Relaxed structures: amorphous Hf79Te21 oxide

A learned potential made each cell by melting and quenching, and DFT then relaxed it at 0 K.

A cell of the glass, with its volume free (Hf26O66Te7), relaxed in r2SCAN+rVV10:
99
Lattice="10.8649 0 0 0 10.8649 0 0 0 10.8649" pbc="T T T"
Hf 7.472 0.911 0.179
O 3.635 1.085 0.183
O 3.201 6.369 0.374
O 10.654 4.203 0.454
O 5.351 8.394 0.551
O 0.696 6.734 0.679
Te 9.745 8.77 0.671
O 0.486 1.745 1.059
O 8.149 4.472 1.063
Hf 6.147 3.66 1.246
Hf 2.292 8.062 1.186
O 0.629 9.438 1.158
O 6.073 10.66 1.242
O 5.887 5.752 1.424
Hf 2.455 2.073 1.55
Hf 9.553 2.896 1.686
O 7.662 2.023 1.808
O 1.824 4.465 1.806
O 4.242 3.267 1.93
O 9.432 6.951 2.171
Hf 7.648 5.902 2.443
O 3.66 9.068 2.375
O 9.4 9.595 2.381
O 2.188 0.342 2.545
O 7.183 7.866 2.538
Hf 5.695 9.202 2.549
Hf 0.26 5.803 2.596
O 1.91 6.974 2.928
Hf 0.26 10.761 3.122
O 10.071 4.179 3.23
O 6.718 4.263 3.232
O 10.248 1.734 3.304
Te 3.288 4.535 3.295
O 2.343 2.822 3.55
Hf 8.691 8.369 3.909
O 4.951 10.761 3.86
O 7.13 9.777 4.013
O 1.177 9.208 4.065
Hf 2.983 10.166 4.271
O 1.376 4.995 4.386
O 8.105 6.293 4.484
O 10.471 7.031 4.454
Te 6.569 0.79 4.58
Hf 0.502 2.95 4.568
O 4.518 3.854 4.695
O 9.627 10.262 4.693
O 1.284 0.836 4.835
O 5.555 6.718 4.914
Hf 1.669 7.269 4.918
O 3.394 8.297 5
Hf 6.465 4.993 5.111
O 7.845 3.109 5.419
O 5.161 1.554 5.794
O 10.268 1.844 6.145
O 8.818 8.396 6.134
O 10.313 4.417 6.238
O 2.817 6.014 6.219
O 3.242 10.669 6.223
O 7.095 0.191 6.33
O 1.942 2.976 6.285
Hf 9.382 6.41 6.283
Hf 4.173 3.167 6.599
Hf 4.494 7.231 6.565
Te 9.472 10.197 6.56
O 5.218 4.954 6.734
O 7.719 5.289 6.84
O 0.551 7 6.8
Hf 1.678 0.904 6.885
Te 8.97 3.078 6.886
O 5.389 8.974 6.882
O 0.469 9.873 6.868
Hf 5.106 10.825 7.234
Hf 1.57 4.824 7.329
O 2.841 8.39 7.59
O 3.529 1.47 7.978
O 5.633 2.956 8.116
O 3.187 4.065 8.257
O 9.476 6.62 8.342
Te 1.251 8.038 8.371
Hf 6.294 4.894 8.452
O 0.738 1.079 8.645
O 5.046 6.611 8.562
O 0.446 4.095 8.886
O 1.755 6.271 8.931
O 8.195 4.207 9.158
O 5.572 10.764 9.211
Hf 4.178 2.612 9.613
O 7.152 6.418 9.877
Hf 0.211 2.38 9.967
Te 8.939 5.729 9.957
O 5.176 4.449 10.253
O 2.882 9.047 10.371
O 9.166 1.979 10.538
O 2.289 3.096 10.516
Hf 1.582 5.092 10.648
Hf 5.101 6.607 10.61
O 6.007 2.195 10.652
O 8.74 10.149 10.732
Hf 4.491 10.157 10.721

A cell of the glass, with its volume free (Hf26O66Te7), relaxed in r2SCAN+rVV10:
99
Lattice="10.8889 0 0 0 10.8889 0 0 0 10.8889" pbc="T T T"
O 10.26 3.362 0.029
O 3.518 0.741 0.051
O 2.809 6.095 0.104
Te 10.655 10.613 0.213
Hf 4.663 6.937 0.299
O 9.131 9.458 0.391
O 0.169 6.289 0.591
O 5.587 5.224 0.793
Te 7.164 0.731 1.245
O 1.476 2.142 1.269
O 5.592 10.527 1.36
O 1.52 8.273 1.457
Te 3.251 1.792 1.622
O 9.832 0.808 1.699
O 8.69 5.684 1.692
Hf 7.238 4.345 1.751
Hf 9.131 7.795 1.776
O 4.487 8.192 1.941
Hf 10.508 2.735 2
O 6.283 2.254 2.058
O 7.295 8.134 2.112
Te 1.178 5.99 2.246
O 2.805 0.152 2.47
O 8.597 3.094 2.65
O 0.404 4.38 2.755
Hf 2.802 9.116 2.8
O 7.68 10.631 2.776
O 9.998 9.236 2.988
O 10.664 6.836 3.187
Hf 6.013 9.173 3.263
O 6.229 4.42 3.515
Hf 9.497 0.17 3.827
Te 4.592 5.835 3.832
O 5.707 0.514 4.043
O 0.021 1.657 3.982
O 3.101 7.074 4.054
O 5.911 7.123 4.066
Hf 6.795 2.435 4.222
O 1.498 9.181 4.289
O 4.156 9.35 4.4
Te 8.262 5.706 4.613
O 8.68 7.687 4.601
O 8.236 1.3 4.809
Hf 10.725 8.185 4.806
O 2.216 3.386 4.87
O 6.633 9.451 5.372
O 7.802 3.843 5.454
O 5.202 2.347 5.585
O 9.802 9.926 5.561
O 4.747 5.275 5.7
Hf 0.834 2.253 5.773
O 9.767 5.445 5.772
O 1.269 6.984 5.769
Hf 2.862 8.324 5.789
Te 5.303 0.137 5.852
Hf 3.625 3.493 6.25
O 7.435 6.348 6.231
Hf 8.128 8.526 6.444
O 10.117 7.938 6.947
O 1.699 9.474 6.943
O 6.739 0.686 6.968
O 2.498 1.891 6.977
O 10.87 3.6 7.022
O 4.293 7.733 6.99
Hf 0.498 5.757 7.149
O 10.74 1.014 7.157
O 2.409 4.956 7.211
Hf 8.517 4.273 7.281
Hf 5.636 6.374 7.392
Hf 10.843 9.926 7.639
O 6.981 7.817 8.007
O 6.706 4.632 8.088
O 8.631 9.815 8.108
O 4.215 3.435 8.241
O 8.764 2.595 8.287
O 4.273 0.147 8.626
Hf 7.669 0.919 8.645
O 9.703 5.35 8.565
Hf 10.793 2.312 8.906
O 1.32 6.404 8.899
Hf 3.079 1.724 9.065
Hf 2.816 4.878 9.249
O 4.735 5.877 9.206
O 1.234 0.83 9.332
O 1.556 3.369 9.274
O 0.263 9.126 9.56
O 6.355 2.029 9.674
Hf 7.77 8.643 9.685
Hf 5.735 3.894 9.791
O 9.609 0.747 9.853
O 6.82 10.444 9.911
O 3.374 8.584 10.237
Hf 4.767 10.073 10.252
Hf 1.564 7.76 10.372
O 5.913 8.229 10.353
O 3.834 3.29 10.561
O 7.662 4.182 10.633
Hf 9.413 5.22 10.567
O 8.71 7.146 10.559

A cell of the glass, with its volume free (Hf26O66Te7), relaxed in r2SCAN+rVV10:
99
Lattice="11.2254 0 0 0 11.2254 0 0 0 11.2254" pbc="T T T"
O 6.297 2.124 0.327
O 0.313 4.753 0.4
O 5.914 7.972 0.396
O 0.112 7.763 0.477
Hf 4.532 9.455 0.563
O 3.82 3.688 0.667
O 6.416 5.105 0.845
O 0.558 1.744 1.016
O 8.975 2.916 0.981
O 2.707 11.156 1.202
O 2.346 5.898 1.465
Hf 1.746 7.956 1.495
Hf 7.475 7.23 1.578
O 5.498 10.767 1.602
Te 4.856 4.593 1.953
O 9.331 6.361 1.966
O 8.294 8.984 1.979
Hf 6.359 1.231 2.058
O 3.829 8.417 2.219
Hf 0.908 0.275 2.278
O 8.063 0.461 2.569
O 1.235 9.519 2.701
O 5.789 3.213 2.822
O 0.883 7.073 3.201
Hf 1.932 5.192 3.321
O 6.371 6.829 3.335
O 10.343 11.012 3.363
Te 8.6 10.097 3.512
O 3.139 3.63 3.606
O 5.189 1.088 3.749
Hf 10.201 6.594 3.734
O 1.257 1.1 3.979
Hf 4.611 7.815 3.975
Te 3.932 10.773 4.029
O 0.141 4.843 4.196
O 3.231 6.382 4.169
O 10.041 8.525 4.161
O 5.433 9.655 4.385
O 8.814 5.353 4.598
Hf 1.001 8.794 4.694
Hf 4.53 2.711 4.846
O 3.018 9.023 4.844
Hf 10.926 0.775 5.229
O 9.874 2.425 5.17
O 5.383 4.551 5.177
Hf 7 5.909 5.322
O 3.625 0.635 5.553
Hf 10.209 4.249 5.807
O 0.513 7.261 5.8
O 7.422 7.776 5.875
O 9.255 10.871 5.864
O 5.051 7.008 5.995
O 0.675 10.252 6.048
O 5.799 2.087 6.439
Te 3.717 5.547 6.36
O 3.252 2.933 6.517
O 7.398 4.778 6.932
O 9.839 5.96 6.921
O 0.799 4.496 7.01
Te 9.284 9.385 7.054
O 0.259 1.436 7.155
Hf 6.131 8.496 7.334
O 5.059 10.163 7.33
O 2.69 6.822 7.356
Hf 4.457 0.77 7.455
Hf 1.693 2.754 7.731
O 9.582 3.557 7.709
Hf 0.479 6.537 7.687
O 7.641 9.794 7.805
O 4.695 5.06 7.909
Hf 5.964 3.46 7.96
O 2.528 0.773 8.155
Te 9.139 1.779 8.159
Hf 0.958 10.574 8.18
O 1.336 8.629 8.387
O 10.197 10.401 8.381
Hf 8.61 5.552 8.5
O 7.202 7.079 8.49
O 4.805 2.17 8.866
O 4.902 7.988 8.96
O 7.591 2.456 9.083
O 10.201 6.785 9.166
Hf 2.935 7.596 9.284
O 6.735 4.745 9.503
O 1.523 6.122 9.533
O 10.204 1.734 9.676
O 1.684 3.291 9.657
Hf 5.969 6.576 10.057
O 9.324 4.487 10.19
O 4.135 10.723 10.192
O 1.267 10.971 10.157
O 3.97 6.033 10.373
Te 2.787 0.75 10.671
Hf 2.347 4.817 10.859
O 8.102 6.733 10.946
Hf 7.506 3.52 11.01
Hf 10.172 6.3 11.144
O 2.79 8.53 11.062
Hf 10.639 2.971 11.208

A cell of the glass, with its volume free (Hf27O68Te7), relaxed in r2SCAN+rVV10:
102
Lattice="11.0101 0 0 0 11.0101 0 0 0 11.0101" pbc="T T T"
O 6.607 3.537 0.003
O 1.483 5.425 0.011
Hf 9.494 7.359 0.129
O 7.523 7.669 0.054
Hf 3.53 6.067 0.175
Hf 4.133 9.23 0.205
Hf 8.445 2.606 0.264
O 8.687 5.325 0.337
Hf 6.694 5.743 0.372
O 10.56 2.481 0.474
O 7.781 0.755 0.592
O 3.038 2.571 0.561
O 2.638 7.857 0.645
Te 10.898 10.358 0.843
O 5.057 7.328 1.025
O 9.109 9.541 0.967
O 4.49 4.557 1.202
O 3.798 10.778 1.328
O 6.236 9.8 1.644
O 10.031 6.859 1.937
O 1.276 3.452 1.975
O 8.727 3.296 2.12
O 9.954 0.546 2.334
O 7.062 5.991 2.337
O 0.617 9.441 2.284
Te 1.546 7.509 2.402
Hf 3.15 3.703 2.515
Hf 8.98 5.333 2.588
Hf 10.641 2.522 2.713
Hf 6.192 7.9 2.664
Hf 8.121 10.614 2.671
O 2.675 5.739 3.044
Hf 4.722 10.987 3.029
O 2.915 8.586 3.139
O 3.933 1.965 3.234
O 7.994 8.641 3.154
O 6.584 0.919 3.318
O 10.495 4.39 3.569
O 5.408 6.549 4.04
O 5.335 9.172 4.123
O 0.907 1.756 4.207
O 3.218 10.907 4.401
O 1.038 7.411 4.452
O 7.51 3.979 4.559
Te 5.636 4.358 4.586
O 9.048 6.163 4.604
O 8.652 11.001 4.603
O 9.394 2.33 4.659
O 2.885 3.842 4.723
Hf 7.432 1.721 4.994
Te 9.18 8.045 5.044
Hf 2.164 9.237 4.969
Hf 2.824 1.769 5.061
Hf 2.141 5.805 5.191
O 0.407 10.053 5.25
O 5.479 2.613 5.462
Hf 9.764 4.282 5.491
Hf 10.548 0.766 5.613
Hf 5.42 7.676 5.618
O 7.379 7.942 5.676
O 3.265 7.597 5.764
O 0.507 5.048 5.997
O 5.443 5.343 6.221
O 6.559 0.406 6.311
O 1.378 1.157 6.648
O 10.468 2.714 6.823
O 2.95 9.922 6.822
O 3.743 1.44 6.905
O 9.638 8.235 6.897
O 7.487 2.714 7.09
O 9.314 0.188 7.186
O 8.981 5.091 7.169
O 2.663 5.509 7.252
Te 1.183 3.064 7.514
Te 7.758 10.218 7.512
O 5.023 7.411 7.641
Hf 5.58 1.683 7.657
O 1.25 7.745 7.823
Hf 3.197 8.278 7.919
Hf 4.46 5.398 8.14
Hf 2.555 0.31 8.337
Te 7.849 4.156 8.292
O 5.356 3.546 8.416
Hf 10.673 8.868 8.526
O 0.761 10.449 8.561
O 6.972 0.35 8.85
O 0.432 4.167 8.957
Hf 1.186 6.025 8.993
O 1.57 1.998 9.138
O 8.754 9.475 9.243
O 8.898 3.03 9.345
O 4.427 1.317 9.377
O 3.115 6.826 9.36
O 10.394 6.812 9.382
O 3.156 9.666 9.45
O 3.237 4.315 9.643
O 5.304 5.758 9.96
O 5.65 9.318 9.989
Hf 4.632 3.061 10.416
O 0.032 8.763 10.672
Hf 7.33 9.956 10.658
Hf 1.29 3.331 10.839

A cell of the glass, with its volume free (Hf26O66Te7), relaxed in r2SCAN+rVV10:
99
Lattice="10.9519 0 0 0 10.9519 0 0 0 10.9519" pbc="T T T"
O 7.235 1.448 0.302
O 4.608 1.714 0.294
O 10.588 2.649 0.255
Hf 5.118 5.669 0.422
O 5.233 10.063 0.357
O 1.143 5.333 0.52
Hf 1.072 9.17 0.453
O 9.728 0.517 1.137
Hf 10.452 4.417 1.14
O 3.547 4.597 1.132
O 7.35 9.7 1.388
O 1.455 10.781 1.47
O 2.17 2.482 1.624
Hf 5.99 0.489 1.695
O 4.042 7.026 1.719
O 10.213 8.836 1.726
O 1.562 7.781 1.907
Hf 0.403 1.415 2.107
Te 7.253 3.829 2.108
O 8.761 5.124 2.135
Hf 2.3 5.788 2.173
O 6.024 5.201 2.343
Hf 8.893 10.308 2.496
O 4.271 0.241 2.741
O 5.67 2.393 2.928
O 10.565 3.241 2.856
O 0.351 5.681 3.02
Hf 3.556 2.012 3.09
Te 3.763 8.363 3.126
O 7.39 0.581 3.237
Hf 10.857 7.784 3.289
O 3.094 4.257 3.613
O 10.29 0.429 3.654
O 1.656 1.534 3.818
O 7.939 3.55 3.912
O 2.791 6.899 3.993
O 5.374 8.113 3.95
Hf 9.743 4.586 4.123
O 9.169 9.068 4.134
Te 7.558 7.512 4.344
O 9.451 6.65 4.422
O 0.745 8.961 4.667
Hf 6.888 1.925 4.76
Te 4.204 5.201 4.842
O 5.478 3.734 5.145
O 3.518 1.931 5.229
O 7.167 5.999 5.376
Hf 10.423 10.362 5.364
O 8.378 0.469 5.626
Te 1.643 2.448 5.581
O 10.139 3.646 5.764
O 5.78 0.658 5.931
O 7.069 8.651 5.864
O 0.767 0.792 6.186
O 3.06 4.762 6.285
O 7.623 2.916 6.418
Hf 6.544 4.655 6.743
Te 1.378 7.635 6.667
O 3.175 8.345 6.753
Te 7.438 10.268 6.817
O 9.283 9.61 6.998
Hf 4.35 1.457 7.129
O 2.375 2.199 7.447
O 0.792 9.414 7.443
O 5.234 6.022 7.502
Hf 9.376 3.211 7.617
O 5.141 3.323 7.712
O 10.695 7.124 7.81
O 3.322 10.822 7.965
O 8 4.909 8.106
O 2.191 6.615 8.228
Hf 1.29 0.477 8.292
O 10.668 4.437 8.345
Hf 3.745 4.891 8.298
O 10.424 1.569 8.403
Hf 3.824 8.105 8.653
O 5.435 1.008 8.85
Hf 10.036 8.848 8.826
O 5.452 9.16 8.982
O 8.118 2.42 9.124
O 8.28 7.848 9.211
O 2.121 4.289 9.392
Hf 0.596 5.8 9.383
O 8.434 10.284 9.654
Hf 7.965 5.962 9.79
O 4.116 6.463 9.79
O 0.109 10.444 9.808
O 2.352 1.252 9.921
Hf 6.227 2.563 9.896
Hf 4.029 0.003 9.983
O 4.603 3.936 9.985
O 2.78 9.197 10.075
Hf 9.334 1.106 10.183
O 0.193 7.781 10.179
Hf 6.907 9.058 10.436
O 9.684 5.504 10.534
Hf 2.896 3.058 10.806
O 6.829 4.507 10.752
O 6.598 7.106 10.948

A cell of the glass, with its volume free (Hf26O66Te7), relaxed in r2SCAN+rVV10:
99
Lattice="10.9816 0 0 0 10.9816 0 0 0 10.9816" pbc="T T T"
O 10.15 1.064 0.018
O 3.396 4.219 0.196
Te 9.825 6.956 0.245
O 2.544 10.734 0.181
O 1.19 2.501 0.493
Te 8.501 0.328 0.762
O 7.69 2.013 0.901
Hf 8.068 4.191 0.883
O 10.927 5.735 1.125
Hf 5.657 1.953 1.607
O 6.291 0.01 1.699
O 3.631 1.798 1.69
Te 2.657 5.177 1.671
O 3.953 6.522 1.905
O 9.652 3.431 2.079
O 6.347 3.839 2.107
O 8.471 5.81 2.11
Hf 0.02 1.948 2.245
O 9.618 0.259 2.291
O 3.652 4.102 2.832
O 1.617 0.766 2.945
O 6.087 8.032 3.016
O 1.141 3.366 3.19
Hf 10.44 4.997 3.241
O 4.139 9.718 3.407
O 10.032 7.092 3.475
Hf 7.939 7.203 3.493
Hf 6.268 10.072 3.464
Hf 2.944 2.277 3.619
Hf 4.186 7.616 3.636
O 8.192 9.246 3.575
O 5.235 2.061 3.67
O 2.208 8.118 3.664
Hf 5.41 4.292 3.946
O 7.575 0.669 3.967
O 0.138 9.625 4.13
Hf 2.212 10.197 4.056
O 10.328 1.663 4.236
O 0.999 5.749 4.32
O 6.867 5.681 4.261
Hf 9.428 10.765 4.476
Hf 0.523 7.618 4.663
O 4.307 5.871 4.796
O 9.383 4.308 4.865
O 3.185 0.767 5.091
O 3.706 3.337 5.324
Hf 6.549 1.563 5.438
O 6.563 3.549 5.396
O 5.706 10.657 5.386
O 8.442 7.101 5.51
O 4.484 8.159 5.637
Hf 7.838 5.018 6.032
Hf 10.374 2.448 6.135
O 2.115 9.588 6.067
O 10.558 0.229 6.265
O 8.371 1.523 6.32
O 8.65 9.732 6.285
Hf 4.323 9.907 6.628
O 1.365 1.923 6.716
O 10.813 7.536 6.67
Hf 4.373 6.446 6.762
Hf 3.382 2.151 6.873
O 10.791 4.192 6.997
O 6.376 6.296 6.952
Te 8.917 7.925 7.133
O 5.424 1.849 7.243
Hf 1.224 10.908 7.371
O 2.359 5.842 7.507
O 8.883 5.923 7.75
O 3.27 0.242 7.752
O 7.278 3.943 7.832
Hf 8.971 0.196 7.883
Hf 0.281 5.773 7.937
O 5.946 9.892 7.893
O 3.892 8.155 8.02
O 10.078 1.879 8.175
O 4.806 5.383 8.583
O 10.687 10.217 8.637
O 3.25 2.885 8.823
Hf 6.319 2.511 8.986
Hf 6.94 5.636 8.959
O 7.584 1.052 9.149
O 1.804 9.16 9.166
O 8.342 9.565 9.24
Hf 3.007 4.857 9.26
O 1.317 0.951 9.401
O 0.974 4.496 9.394
O 6.352 7.622 9.542
O 10.679 6.978 9.556
Te 6.52 9.488 9.62
Hf 10.881 2.79 9.788
Te 3.423 8.376 9.833
O 6.574 4.116 10.3
O 2.699 6.733 10.252
O 9.312 3.631 10.37
Te 0.763 10.355 10.402
O 5.072 1.775 10.541
O 8.304 5.98 10.583
Hf 2.984 1.743 10.753
